Relaxed structures: P213 CoSi(100) on Fm-3m MgO(100)

1 cell of CoSi(100) on 2 of MgO(100), with [001] along [001]; the film is strained by −4.4% and −4.4% in the plane and +4.2% along its normal. The learned potential PET-MAD placed the film on the substrate, for up to three pairs of terminations. DFT then relaxed up to 6 Å on each side of the interface, with the rest of the substrate held and the rest of the film rigid, and the same atoms of each slab alone.

The interface (12 Co, 18 Mg, 18 O and 12 Si atoms), relaxed in r2SCAN+rVV10:
60
Lattice="2.9591 2.9591 0 -2.9591 2.9591 0 0 0 44.8" pbc="T T F"
O 1.477 1.479 6.841
O 1.477 4.438 6.841
Mg -0.003 2.959 6.857
Mg 2.956 2.959 6.857
Mg 1.477 1.479 8.945
Mg 1.477 4.439 8.945
O -0.003 2.958 8.964
O 2.956 2.959 8.964
Mg -0.002 2.959 11.04
Mg 2.957 2.959 11.04
O 1.478 1.479 11.057
O 1.478 4.438 11.057
O 0 0 13.14
Mg -1.48 1.48 13.14
Mg 1.48 1.48 13.14
O 0 2.959 13.14
Mg 0 0 15.232
O -1.48 1.48 15.232
O 1.48 1.48 15.232
Mg 0 2.959 15.232
O 0 0 17.325
Mg -1.48 1.48 17.325
Mg 1.48 1.48 17.325
O 0 2.959 17.325
O 1.475 1.475 19.425
Mg -0.002 2.958 19.425
Mg 2.955 2.955 19.428
O 1.478 4.437 19.427
Mg -1.48 1.479 21.532
Mg 1.467 1.469 21.519
O 2.949 2.948 21.535
O -0.001 2.959 21.528
O -1.476 1.48 23.629
O 1.46 1.465 23.619
Mg 0.006 2.969 23.628
Mg -0.038 5.878 23.68
Co -1.016 1.949 25.768
Si -1.825 4.069 25.79
Si 0.525 3.387 26.545
Co -0.365 5.507 26.723
Si -0.389 1.355 28.046
Co -1.232 3.394 27.998
Si 0.202 4.875 28.9
Co 1.102 2.764 28.962
Co -0.977 1.893 30.283
Si -1.833 3.943 30.336
Si 0.546 3.365 31.182
Co -0.358 5.472 31.235
Si -0.385 1.331 32.615
Co -1.234 3.384 32.559
Co 1.101 2.765 33.498
Si 0.19 4.871 33.452
Co -0.991 1.891 34.791
Si -1.838 3.948 34.869
Si 0.554 3.365 35.737
Co -0.361 5.472 35.712
Co -1.266 3.36 37.005
Si -0.401 1.305 37.245
Co 1.12 2.756 37.913
Si 0.212 4.813 37.988

The strained slab of P213 CoSi(100) alone (12 Co and 12 Si atoms), relaxed in r2SCAN+rVV10:
24
Lattice="2.9591 2.9591 0 -2.9591 2.9591 0 0 0 25.6" pbc="T T F"
Co -1.068 1.877 6.734
Si -1.97 3.925 6.684
Si 0.453 3.314 7.42
Co -0.463 5.403 7.638
Si -0.455 1.298 8.935
Co -1.305 3.347 8.922
Si 0.134 4.822 9.806
Co 1.035 2.709 9.863
Co -1.04 1.839 11.182
Si -1.894 3.889 11.236
Si 0.483 3.314 12.084
Co -0.421 5.42 12.137
Si -0.448 1.28 13.517
Co -1.297 3.332 13.461
Co 1.038 2.713 14.4
Si 0.127 4.82 14.354
Co -1.054 1.84 15.692
Si -1.902 3.897 15.771
Si 0.491 3.313 16.639
Co -0.425 5.421 16.613
Co -1.329 3.308 17.907
Si -0.464 1.254 18.147
Co 1.057 2.704 18.815
Si 0.148 4.761 18.89
